Relaxed crystal structures

K3NpMo2O10 (P-1), relaxed in r2SCAN:
{"group": "P-1", "cell": {"a": 7.391, "b": 7.904, "c": 10.303, "alpha": 91.33, "beta": 94.51, "gamma": 109.41}, "sites": [["K", "2i", 0.212, 0.3409, 0.2311], ["K", "2i", 0.268, 0.6218, 0.5954], ["K", "2i", 0.2809, 0.1178, 0.9299], ["Np", "2i", 0.1421, 0.797, 0.2614], ["Mo", "2i", 0.2505, 0.6108, 0.938], ["Mo", "2i", 0.3025, 0.1284, 0.5738], ["O", "2i", 0.0863, 0.383, 0.923], ["O", "2i", 0.0983, 0.5864, 0.3465], ["O", "2i", 0.1725, 0.1927, 0.6936], ["O", "2i", 0.1651, 0.7572, 0.846], ["O", "2i", 0.167, 0.9219, 0.4888], ["O", "2i", 0.1728, 1.0008, 0.171], ["O", "2i", 0.3187, 0.6933, 0.1041], ["O", "2i", 0.3664, 0.2993, 0.4643], ["O", "2i", 0.4615, 0.6143, 0.8717], ["O", "2i", 0.4855, 0.8951, 0.3479]]}

KMoO3 (Pm-3m), relaxed in HSE06:
{"group": "Pm-3m", "cell": {"a": 3.898}, "sites": [["K", "1a", 0, 0, 0], ["Mo", "1b", 0.5, 0.5, 0.5], ["O", "3c", 0, 0.5, 0.5]]}

KMo2O6 (P4/m), relaxed in r2SCAN:
{"group": "P4/m", "cell": {"a": 12.308, "c": 3.827}, "sites": [["K", "1a", 0, 0, 0], ["K", "4j", 0.1714, 0.6703, 0], ["Mo", "2f", 0, 0.5, 0.5], ["Mo", "4k", 0.0829, 0.2121, 0.5], ["Mo", "4k", 0.432, 0.7054, 0.5], ["O", "2e", 0, 0.5, 0], ["O", "4j", 0.0788, 0.2098, 0], ["O", "4j", 0.4283, 0.7072, 0], ["O", "4k", 0.2886, 0.7883, 0.5], ["O", "4k", 0.3436, 0.0016, 0.5], ["O", "4k", 0.1533, 0.4995, 0.5], ["O", "4k", 0.1417, 0.0717, 0.5], ["O", "4k", 0.358, 0.5703, 0.5]]}

K2Mo4O11 (R-3c), relaxed in r2SCAN:
{"group": "R-3c", "cell": {"a": 6.242, "c": 36.325}, "sites": [["K", "12c", 0, 0, 0.1729], ["Mo", "18e", 0.3542, 0, 0.25], ["Mo", "6b", 0, 0, 0], ["O", "18e", 0.7595, 0, 0.25], ["O", "12c", 0, 0, 0.093], ["O", "36f", 0.4337, 0.069, 0.3018]]}

K5Mo11O31 (Amm2), relaxed in r2SCAN:
{"group": "Amm2", "cell": {"a": 3.825, "b": 17.465, "c": 17.615}, "sites": [["K", "2a", 0, 0, 0.829], ["K", "4d", 0, 0.3288, 0.0069], ["K", "4d", 0, 0.2454, 0.2528], ["Mo", "2b", 0.5, 0, 0.1793], ["Mo", "2b", 0.5, 0, 0.9968], ["Mo", "2b", 0.5, 0, 0.5111], ["Mo", "4e", 0.5, 0.1826, 0.1083], ["Mo", "4e", 0.5, 0.1827, 0.8951], ["Mo", "4e", 0.5, 0.1093, 0.3295], ["Mo", "4e", 0.5, 0.108, 0.6894], ["O", "2a", 0, 0, 0.1804], ["O", "2a", 0, 0, 0.999], ["O", "2a", 0, 0, 0.5103], ["O", "4d", 0, 0.1812, 0.1106], ["O", "4d", 0, 0.1852, 0.8955], ["O", "4d", 0, 0.1086, 0.3273], ["O", "4d", 0, 0.1096, 0.6895], ["O", "2b", 0.5, 0, 0.2903], ["O", "2b", 0.5, 0, 0.7138], ["O", "4e", 0.5, 0.2087, 0.0066], ["O", "4e", 0.5, 0.0687, 0.0894], ["O", "4e", 0.5, 0.079, 0.9289], ["O", "4e", 0.5, 0.0753, 0.4296], ["O", "4e", 0.5, 0.0813, 0.5819], ["O", "4e", 0.5, 0.123, 0.2152], ["O", "4e", 0.5, 0.1434, 0.7914], ["O", "4e", 0.5, 0.2114, 0.3578], ["O", "4e", 0.5, 0.2191, 0.6524]]}

K5Mo3Re8O31 (Amm2), relaxed in r2SCAN:
{"group": "Amm2", "cell": {"a": 3.794, "b": 17.335, "c": 17.566}, "sites": [["K", "2a", 0, 0, 0.829], ["K", "4d", 0, 0.3292, 0.0101], ["K", "4d", 0, 0.2454, 0.2543], ["Mo", "2b", 0.5, 0, 0.1788], ["Mo", "2b", 0.5, 0, 0.9959], ["Mo", "2b", 0.5, 0, 0.5094], ["Re", "4e", 0.5, 0.1815, 0.1102], ["Re", "4e", 0.5, 0.1844, 0.8974], ["Re", "4e", 0.5, 0.1085, 0.3298], ["Re", "4e", 0.5, 0.1095, 0.6891], ["O", "2a", 0, 0, 0.1799], ["O", "2a", 0, 0, 0.9981], ["O", "2a", 0, 0, 0.51], ["O", "4d", 0, 0.1816, 0.1114], ["O", "4d", 0, 0.1857, 0.8976], ["O", "4d", 0, 0.1082, 0.3278], ["O", "4d", 0, 0.1099, 0.6908], ["O", "2b", 0.5, 0, 0.2915], ["O", "2b", 0.5, 0, 0.7194], ["O", "4e", 0.5, 0.2103, 0.0053], ["O", "4e", 0.5, 0.0697, 0.0883], ["O", "4e", 0.5, 0.0801, 0.9286], ["O", "4e", 0.5, 0.0773, 0.4318], ["O", "4e", 0.5, 0.0785, 0.5871], ["O", "4e", 0.5, 0.1207, 0.2136], ["O", "4e", 0.5, 0.1448, 0.7943], ["O", "4e", 0.5, 0.2123, 0.3604], ["O", "4e", 0.5, 0.2159, 0.653]]}

K5V4Mo7O31 (Amm2), relaxed in r2SCAN:
{"group": "Amm2", "cell": {"a": 3.773, "b": 17.118, "c": 17.643}, "sites": [["K", "2a", 0, 0, 0.829], ["K", "4d", 0, 0.3284, 0.0016], ["K", "4d", 0, 0.2374, 0.2446], ["Mo", "2b", 0.5, 0, 0.1841], ["Mo", "2b", 0.5, 0, 1.0008], ["Mo", "2b", 0.5, 0, 0.4974], ["V", "4e", 0.5, 0.1866, 0.0958], ["Mo", "4e", 0.5, 0.1845, 0.8899], ["V", "4e", 0.5, 0.1093, 0.3227], ["Mo", "4e", 0.5, 0.1091, 0.6828], ["O", "2a", 0, 0, 0.1835], ["O", "2a", 0, 0, 1.0019], ["O", "2a", 0, 0, 0.5098], ["O", "4d", 0, 0.1811, 0.1025], ["O", "4d", 0, 0.1852, 0.892], ["O", "4d", 0, 0.108, 0.3293], ["O", "4d", 0, 0.1114, 0.6863], ["O", "2b", 0.5, 0, 0.2958], ["O", "2b", 0.5, 0, 0.7134], ["O", "4e", 0.5, 0.2146, 0.0024], ["O", "4e", 0.5, 0.0706, 0.0915], ["O", "4e", 0.5, 0.0795, 0.9299], ["O", "4e", 0.5, 0.0785, 0.4319], ["O", "4e", 0.5, 0.0799, 0.5832], ["O", "4e", 0.5, 0.1165, 0.2206], ["O", "4e", 0.5, 0.1437, 0.788], ["O", "4e", 0.5, 0.2113, 0.3529], ["O", "4e", 0.5, 0.2217, 0.647]]}

KMoReO6 (F-43m), relaxed in r2SCAN:
{"group": "F-43m", "cell": {"a": 7.67}, "sites": [["K", "4c", 0.25, 0.25, 0.25], ["Mo", "4a", 0, 0, 0], ["Re", "4b", 0.5, 0.5, 0.5], ["O", "24f", 0.2524, 0, 0]]}

K3Mo6O16 (Pmma), relaxed in r2SCAN:
{"group": "Pmma", "cell": {"a": 17.143, "b": 3.85, "c": 9.045}, "sites": [["K", "2c", 0, 0, 0.5], ["K", "4i", 0.0926, 0, 0.8991], ["Mo", "2f", 0.25, 0.5, 0.2992], ["Mo", "2f", 0.25, 0.5, 0.9509], ["Mo", "4j", 0.0585, 0.5, 0.1972], ["Mo", "4j", 0.1417, 0.5, 0.6017], ["O", "2e", 0.25, 0, 0.2973], ["O", "2e", 0.25, 0, 0.9564], ["O", "4i", 0.059, 0, 0.1939], ["O", "4i", 0.141, 0, 0.6003], ["O", "2b", 0, 0.5, 0], ["O", "2f", 0.25, 0.5, 0.517], ["O", "4j", 0.1727, 0.5, 0.1183], ["O", "4j", 0.1298, 0.5, 0.3753], ["O", "4j", 0.034, 0.5, 0.6852], ["O", "4j", 0.1759, 0.5, 0.8015]]}

KMoReO6 (P4mm), relaxed in r2SCAN:
{"group": "P4mm", "cell": {"a": 3.829, "c": 7.698}, "sites": [["K", "1a", 0, 0, 0], ["Mo", "1b", 0.5, 0.5, 0.2575], ["Re", "1b", 0.5, 0.5, 0.7411], ["O", "1b", 0.5, 0.5, 0.9936], ["O", "1b", 0.5, 0.5, 0.4999], ["O", "2c", 0.5, 0, 0.2505], ["O", "2c", 0.5, 0, 0.744]]}

KMoReO6 (P4/nmm), no spin, relaxed in r2SCAN:
{"group": "P4/nmm", "origin": 2, "cell": {"a": 5.417, "c": 7.697}, "sites": [["K", "2a", 0.75, 0.25, 0], ["Mo", "2c", 0.25, 0.25, 0.2605], ["Re", "2c", 0.25, 0.25, 0.7439], ["O", "2c", 0.25, 0.25, 0.9968], ["O", "2c", 0.25, 0.25, 0.5026], ["O", "8j", 0.5023, 0.5023, 0.2536]]}

K4Mo3Re6O27 (P3m1), relaxed in r2SCAN:
{"group": "P3m1", "cell": {"a": 5.405, "c": 19.849}, "sites": [["K", "1c", "2/3", "1/3", 0.0556], ["K", "1b", "1/3", "2/3", 0.2788], ["K", "1a", 0, 0, 0.5015], ["K", "1c", "2/3", "1/3", 0.7233], ["Mo", "1a", 0, 0, -0.0024], ["Mo", "1a", 0, 0, 0.334], ["Mo", "1a", 0, 0, 0.6692], ["Re", "1b", "1/3", "2/3", 0.1109], ["Re", "1b", "1/3", "2/3", 0.4459], ["Re", "1b", "1/3", "2/3", 0.7818], ["Re", "1c", "2/3", "1/3", 0.2224], ["Re", "1c", "2/3", "1/3", 0.5571], ["Re", "1c", "2/3", "1/3", 0.8895], ["O", "3d", 0.1685, 0.8315, 0.0563], ["O", "3d", 0.1681, 0.8319, 0.3907], ["O", "3d", 0.1678, 0.8322, 0.7252], ["O", "3d", 0.4999, 0.5001, 0.1669], ["O", "3d", 0.5, 0.5, 0.5014], ["O", "3d", 0.4999, 0.5001, 0.835], ["O", "3d", 0.832, 0.168, 0.2776], ["O", "3d", 0.8319, 0.1681, 0.6121], ["O", "3d", 0.832, 0.168, 0.9442]]}

KMoReO6 (P42/mmc), no spin, relaxed in r2SCAN:
{"group": "P4_2/mmc", "cell": {"a": 5.42, "c": 7.685}, "sites": [["K", "2e", 0, 0, 0.25], ["Mo", "2c", 0, 0.5, 0], ["Re", "2d", 0, 0.5, 0.5], ["O", "4i", 0, 0.5, 0.2525], ["O", "8q", 0.2513, 0.2466, 0]]}

KMoReO6 (P4/mmm), no spin, relaxed in r2SCAN:
{"group": "P4/mmm", "cell": {"a": 5.42, "c": 15.399}, "sites": [["K", "4i", 0, 0.5, 0.1298], ["Mo", "1a", 0, 0, 0], ["Re", "1c", 0.5, 0.5, 0], ["Re", "2g", 0, 0, 0.2572], ["Mo", "2h", 0.5, 0.5, 0.2584], ["Mo", "1b", 0, 0, 0.5], ["Re", "1d", 0.5, 0.5, 0.5], ["O", "2g", 0, 0, 0.1278], ["O", "2h", 0.5, 0.5, 0.125], ["O", "2g", 0, 0, 0.375], ["O", "2h", 0.5, 0.5, 0.377], ["O", "4j", 0.2518, 0.2518, 0], ["O", "4k", 0.253, 0.253, 0.5], ["O", "8r", 0.2476, 0.2476, 0.2534]]}

K5Mo4Re7O31 (Amm2), relaxed in r2SCAN:
{"group": "Amm2", "cell": {"a": 3.799, "b": 17.362, "c": 17.568}, "sites": [["K", "2a", 0, 0, 0.829], ["K", "4d", 0, 0.328, 0.0088], ["K", "4d", 0, 0.2446, 0.2509], ["Mo", "2b", 0.5, 0, 0.1786], ["Mo", "2b", 0.5, 0, 0.9961], ["Re", "2b", 0.5, 0, 0.5079], ["Mo", "4e", 0.5, 0.1832, 0.1056], ["Re", "4e", 0.5, 0.1828, 0.8935], ["Re", "4e", 0.5, 0.1088, 0.3291], ["Re", "4e", 0.5, 0.1082, 0.6874], ["O", "2a", 0, 0, 0.1798], ["O", "2a", 0, 0, 0.9979], ["O", "2a", 0, 0, 0.5081], ["O", "4d", 0, 0.1824, 0.1084], ["O", "4d", 0, 0.1846, 0.8937], ["O", "4d", 0, 0.1084, 0.3285], ["O", "4d", 0, 0.109, 0.6883], ["O", "2b", 0.5, 0, 0.2909], ["O", "2b", 0.5, 0, 0.719], ["O", "4e", 0.5, 0.21, 0.0023], ["O", "4e", 0.5, 0.0694, 0.0885], ["O", "4e", 0.5, 0.08, 0.9276], ["O", "4e", 0.5, 0.0758, 0.43], ["O", "4e", 0.5, 0.0776, 0.585], ["O", "4e", 0.5, 0.1207, 0.2165], ["O", "4e", 0.5, 0.1441, 0.7905], ["O", "4e", 0.5, 0.2125, 0.3571], ["O", "4e", 0.5, 0.2163, 0.6503]]}
